Relaxed point defects in DyNaW2O8 (P2/c)

Each is one defect in a periodic cell, named by the atoms that it adds and removes. Nearby atoms may have rearranged, and its site needn't be the most stable one. Unless it was free, the lattice is the bulk crystal's, which may come from another functional.

Na in place of one Dy atom (Dy15Na17O128W32, charge -2), loosely relaxed in r2SCAN:
192
Lattice="9.9033 0 10.0442 10.7865 0 -10.4836 0.4416 11.2304 -10.2639" pbc="T T T"
O 9.79 10.791 -18.018
W 13.636 10.183 -17.116
Dy 11.064 7.074 -16.886
W 8.48 10.182 -16.674
O 9.746 8.974 -16.095
O 12.322 10.82 -15.772
O 12.278 7.86 -15.125
O 7.545 10.626 -15.112
Dy 10.95 9.761 -14.332
O 14.675 7.694 -13.764
O 9.636 7.867 -13.524
O 14.367 10.641 -13.545
O 12.194 6.028 -13.236
O 9.571 5.199 -12.903
O 9.585 10.834 -12.891
O 7.417 6.228 -12.575
O 12.174 8.988 -12.565
O 7.119 9.175 -12.331
W 13.42 10.206 -11.992
W 13.381 4.606 -11.949
Na 16.013 7.407 -11.881
W 3.08 10.183 -11.773
W 18.614 10.183 -11.769
Dy 10.835 1.5 -11.729
Dy 10.857 7.059 -11.737
Na 5.675 7.392 -11.658
W 8.302 4.567 -11.499
W 8.265 10.21 -11.543
O 14.576 9.183 -11.203
O 9.482 3.317 -11.007
O 14.296 6.22 -10.971
O 9.526 9.011 -10.977
O 4.213 9.129 -10.99
O 12.109 5.283 -10.673
O 12.102 10.833 -10.648
O 9.346 6.136 -10.436
O 1.771 10.791 -10.428
O 17.657 10.584 -10.225
O 12.137 2.195 -10.042
O 17.364 7.676 -9.999
O 12.059 7.883 -9.978
O 7.322 10.645 -9.984
O 7.334 4.987 -9.933
O 6.973 7.69 -9.747
W 13.323 6.647 -9.411
Na 15.905 9.429 -9.307
Na 10.731 4.108 -9.2
Dy 10.732 9.761 -9.2
Na 5.557 9.431 -9.101
W 8.14 6.647 -8.99
O 14.49 7.691 -8.653
O 14.502 2.022 -8.632
O 19.76 7.861 -8.622
O 14.129 4.99 -8.468
O 9.326 2.195 -8.359
O 4.098 7.677 -8.404
O 9.404 7.883 -8.423
O 14.142 10.645 -8.417
O 3.807 10.586 -8.176
O 12.003 0.391 -8.085
O 12.116 6.136 -7.965
O 9.362 10.834 -7.754
O 9.355 5.283 -7.729
O 17.56 6.213 -7.645
O 7.172 0.547 -7.42
O 11.982 3.318 -7.394
O 7.166 6.22 -7.43
O 11.938 9.01 -7.424
O 17.25 9.129 -7.415
O 6.932 3.55 -7.216
O 1.592 8.969 -7.207
O 6.888 9.184 -7.202
W 13.16 4.568 -6.902
W 13.199 10.211 -6.857
Dy 10.629 1.5 -6.673
Na 15.786 1.824 -6.73
Dy 10.606 7.06 -6.663
Na 15.786 7.4 -6.74
W 2.854 4.581 -6.638
W 18.396 4.582 -6.627
Na 5.459 1.803 -6.528
W 8.083 4.606 -6.453
Na 5.449 7.41 -6.522
W 8.043 10.206 -6.41
O 14.371 3.608 -6.084
O 14.345 9.178 -6.067
O 14.03 0.599 -5.851
O 9.321 3.38 -5.839
O 3.998 3.547 -5.844
O 14.048 6.229 -5.825
O 9.289 8.988 -5.838
O 3.99 9.153 -5.826
O 3.692 6.206 -5.627
O 11.893 5.199 -5.497
O 11.878 10.835 -5.511
O 19.6 6.02 -5.414
O 1.536 5.208 -5.305
O 9.251 0.417 -5.201
O 9.27 6.028 -5.166
O 17.447 5.016 -5.086
O 17.138 2.07 -4.85
O 11.827 2.249 -4.856
O 7.118 5.037 -4.872
O 17.139 7.683 -4.863
O 11.828 7.867 -4.877
O 7.097 10.64 -4.857
O 6.789 2.072 -4.64
O 6.788 7.693 -4.637
W 13.083 1.038 -4.3
W 13.09 6.653 -4.308
Na 15.685 3.842 -4.182
Na 15.686 9.427 -4.175
Dy 10.514 4.167 -4.079
W 2.752 6.641 -4.063
Dy 10.514 9.762 -4.07
Na 5.341 3.855 -3.957
W 18.278 6.653 -4.048
Na 5.34 9.444 -3.956
W 7.94 1.039 -3.857
W 7.925 6.641 -3.855
O 14.229 2.071 -3.507
O 19.54 2.249 -3.501
O 14.228 7.683 -3.492
O 3.889 2.072 -3.277
O 9.189 2.254 -3.272
O 13.921 5.015 -3.27
O 9.185 7.861 -3.276
O 13.919 10.627 -3.29
O 3.56 5.037 -3.045
O 11.771 0.41 -2.948
O 11.768 6.019 -2.943
O 9.142 5.208 -2.613
O 9.142 10.82 -2.629
O 17.336 0.598 -2.506
O 6.993 0.607 -2.296
O 11.717 3.361 -2.299
O 16.997 3.606 -2.275
O 6.985 6.204 -2.291
O 11.717 8.974 -2.307
O 1.357 3.379 -2.079
O 6.681 3.546 -2.074
O 6.688 9.151 -2.09
W 12.971 4.581 -1.73
Na 15.579 1.824 -1.626
Dy 10.402 1.468 -1.508
Dy 10.4 7.074 -1.515
Na 5.22 1.804 -1.388
W 7.824 4.581 -1.28
O 14.109 3.552 -0.922
O 13.811 0.617 -0.717
O 9.08 3.365 -0.706
O 3.746 3.551 -0.701
O 13.806 6.212 -0.712
O 9.087 8.97 -0.711
O 3.505 0.547 -0.499
O 11.653 5.208 -0.381
O 19.365 0.391 -0.272
O 9.031 0.424 -0.056
O 9.034 6.02 -0.057
O 16.865 2.021 0.275
O 11.608 2.257 0.266
O 6.884 5.012 0.278
O 11.606 7.861 0.265
O 6.575 2.079 0.489
W 12.867 1.044 0.838
W 12.861 6.647 0.839
Na 15.476 3.822 0.96
W 2.549 1.01 1.053
W 18.032 1.01 1.074
Dy 10.29 4.156 1.063
Dy 10.291 9.768 1.063
Na 5.105 3.824 1.171
W 7.714 1.044 1.289
W 7.719 6.647 1.288
O 14.005 2.078 1.639
O 13.697 5.013 1.848
O 8.972 2.258 1.861
O 11.55 0.423 2.183
O 11.546 6.019 2.183
O 8.927 5.209 2.507
O 6.768 0.617 2.844
O 11.502 3.365 2.832
O 6.471 3.552 3.05
Dy 10.179 1.468 3.635
O 13.587 0.61 4.422
O 8.864 3.362 4.425
O 8.809 0.41 5.074
O 11.392 2.255 5.399
W 12.641 1.04 5.983
Dy 10.067 4.167 6.206
W 7.498 1.038 6.427
O 11.33 0.417 7.327
